Relaxed structures: Fm-3m CaF2(111) on I41/a SrZnF4(112)

4 cells of CaF2(111) on 1 of SrZnF4(112), with [1-21] along [11-1]; the film is strained by +4.3% and +0.0% in the plane and −2.0% along its normal. The learned potential PET-MAD placed the film on the substrate, for up to three pairs of terminations. DFT then relaxed up to 6 Å on each side of the interface, with the rest of the substrate held and the rest of the film rigid, and the same atoms of each slab alone.

The interface (24 Ca, 96 F, 12 Sr and 12 Zn atoms), relaxed in r2SCAN+rVV10:
144
Lattice="6.9337 0 0 0 7.6744 0 0 0 50.4" pbc="T T F"
F 1.486 0.562 7.211
F 0.668 4.002 7.166
F 3.843 6.045 7.258
F 4.163 1.636 7.646
Sr 3.053 3.898 8.032
Zn 3.116 7.642 7.974
Sr 6.605 1.849 8.055
Zn 6.704 5.424 8.315
F 5.428 4.032 8.578
F 6.085 7.189 8.754
F 1.585 5.677 8.923
F 1.681 2.374 9.373
F 3.295 7.492 9.918
F 5.974 2.141 10.42
F 3.553 4.119 10.495
F 6.376 5.351 10.847
Zn 1.922 1.928 11.218
Zn 5.301 3.761 11.203
Sr 5.368 7.614 11.205
Sr 1.916 5.789 11.279
F 0.879 0.327 11.525
F 3.632 1.596 12.02
F 1.25 3.528 12.058
F 3.974 6.078 12.536
F 5.429 3.515 13.13
F 5.771 0.322 13.646
F 1.22 6.066 13.608
F 1.576 1.609 14.145
Zn 0.563 0 14.431
Sr 4.03 1.919 14.431
Sr 0.563 3.837 14.431
Zn 4.03 5.756 14.431
F 3.017 4.147 14.717
F 5.755 5.434 15.216
F 3.373 7.365 15.254
F 6.098 2.241 15.732
F 0.618 7.352 16.326
F 3.343 2.228 16.804
F 0.961 4.159 16.842
F 3.7 5.446 17.341
Sr 2.687 0 17.627
Zn 6.153 1.919 17.627
Zn 2.687 3.837 17.627
Sr 6.153 5.756 17.627
F 5.14 0.31 17.913
F 0.945 1.596 18.412
F 5.497 3.528 18.45
F 1.288 6.078 18.928
F 2.742 3.515 19.522
F 3.092 0.408 20.016
F 5.475 6.055 20.01
F 5.831 1.601 20.542
Sr 1.345 1.975 20.843
Sr 4.791 3.795 20.818
Zn 1.314 5.767 20.819
Zn 4.798 7.672 20.768
F 0.3 4.17 21.068
F 3.082 5.472 21.514
F 0.728 7.416 21.608
F 3.349 2.218 22.261
F 4.825 7.422 22.673
F 5.15 4.053 23.2
F 0.622 2.355 23.252
F 1.04 5.518 23.584
Sr 6.913 0.079 23.911
Sr 3.479 5.764 23.903
Zn 6.88 3.995 24.068
Zn 3.472 1.995 24.185
F 2.452 0.326 24.597
F 5.287 1.706 24.799
F 2.633 3.636 24.778
F 5.677 5.915 24.924
F 0.018 3.78 26.035
F 0.082 0.104 26.378
F 3.314 5.839 26.375
F 3.406 1.937 26.572
Ca 2.277 0.068 27.101
Ca 5.722 1.951 27.077
Ca 2.295 3.867 27.069
Ca 5.767 5.83 27.122
F 4.681 3.926 27.802
F 1.049 5.722 27.837
F 4.637 0.008 27.851
F 1.046 2.049 27.869
F 2.299 0.044 29.378
F 5.745 1.967 29.416
F 2.361 3.892 29.395
F 5.779 5.806 29.46
Ca 4.624 3.887 30.149
Ca 4.624 0.05 30.162
Ca 1.154 1.976 30.153
Ca 1.157 5.797 30.155
F 0.009 0.058 30.904
F 3.451 1.96 30.909
F 0.014 3.879 30.901
F 3.454 5.814 30.909
F 4.662 0.05 32.473
F 1.195 1.968 32.473
F 4.662 3.887 32.473
F 1.195 5.805 32.473
Ca 0.032 0.05 33.221
Ca 3.499 1.968 33.221
Ca 0.032 3.887 33.221
Ca 3.499 5.805 33.221
F 2.337 0.048 33.969
F 5.804 1.966 33.969
F 2.337 3.885 33.969
F 5.804 5.804 33.969
F 0.039 0.05 35.544
F 3.506 1.968 35.544
F 0.039 3.887 35.544
F 3.506 5.805 35.544
Ca 2.344 0.05 36.292
Ca 5.81 1.968 36.292
Ca 2.344 3.887 36.292
Ca 5.81 5.805 36.292
F 4.648 0.048 37.04
F 1.181 1.966 37.04
F 4.648 3.885 37.04
F 1.181 5.804 37.04
F 2.374 0.047 38.616
F 5.841 1.965 38.616
F 2.374 3.884 38.616
F 5.841 5.802 38.616
Ca 4.681 0.048 39.368
Ca 1.214 1.966 39.368
Ca 4.681 3.885 39.368
Ca 1.214 5.803 39.368
F 0.063 0.046 40.121
F 3.53 1.964 40.121
F 0.063 3.883 40.121
F 3.53 5.802 40.121
F 4.737 0.045 41.667
F 1.27 1.964 41.667
F 4.737 3.883 41.667
F 1.27 5.801 41.667
Ca 0.103 0.044 42.427
Ca 3.57 1.963 42.427
Ca 0.103 3.882 42.427
Ca 3.57 5.8 42.427
F 2.439 0.045 43.201
F 5.906 1.963 43.201
F 2.439 3.882 43.201
F 5.906 5.801 43.201

The strained slab of Fm-3m CaF2(111) alone (24 Ca and 48 F atoms), relaxed in r2SCAN+rVV10:
72
Lattice="6.9337 0 0 0 7.6744 0 0 0 30.24" pbc="T T F"
F 6.87 0.057 6.676
F 3.399 1.976 6.677
F 6.869 3.892 6.682
F 3.399 5.812 6.682
Ca 2.266 0.056 7.448
Ca 5.736 1.974 7.452
Ca 2.267 3.893 7.452
Ca 5.738 5.81 7.451
F 4.57 0.054 8.209
F 1.097 1.973 8.211
F 4.566 3.891 8.21
F 1.101 5.813 8.212
F 2.307 0.055 9.755
F 5.772 1.973 9.757
F 2.305 3.893 9.756
F 5.771 5.811 9.757
Ca 4.615 0.054 10.507
Ca 1.15 1.972 10.51
Ca 4.615 3.891 10.509
Ca 1.149 5.81 10.51
F 6.928 0.055 11.26
F 3.457 1.972 11.261
F 6.927 3.89 11.259
F 3.457 5.81 11.26
F 4.65 0.054 12.835
F 1.183 1.972 12.835
F 4.65 3.891 12.835
F 1.183 5.81 12.835
Ca 0.021 0.054 13.584
Ca 3.488 1.973 13.584
Ca 0.021 3.891 13.584
Ca 3.488 5.81 13.584
F 2.326 0.052 14.332
F 5.792 1.971 14.332
F 2.326 3.889 14.332
F 5.792 5.808 14.332
F 0.028 0.054 15.907
F 3.495 1.972 15.907
F 0.028 3.891 15.907
F 3.495 5.81 15.907
Ca 2.332 0.054 16.655
Ca 5.799 1.973 16.655
Ca 2.332 3.891 16.655
Ca 5.799 5.81 16.655
F 4.637 0.052 17.403
F 1.17 1.971 17.403
F 4.637 3.889 17.403
F 1.17 5.808 17.403
F 2.363 0.051 18.979
F 5.83 1.97 18.979
F 2.363 3.888 18.979
F 5.83 5.807 18.979
Ca 4.67 0.052 19.73
Ca 1.203 1.97 19.73
Ca 4.67 3.889 19.73
Ca 1.203 5.808 19.73
F 0.052 0.05 20.484
F 3.519 1.969 20.484
F 0.052 3.887 20.484
F 3.519 5.806 20.484
F 4.725 0.05 22.03
F 1.258 1.968 22.03
F 4.725 3.887 22.03
F 1.258 5.806 22.03
Ca 0.092 0.049 22.79
Ca 3.559 1.967 22.79
Ca 0.092 3.886 22.79
Ca 3.559 5.805 22.79
F 2.428 0.049 23.564
F 5.895 1.968 23.564
F 2.428 3.886 23.564
F 5.895 5.805 23.564
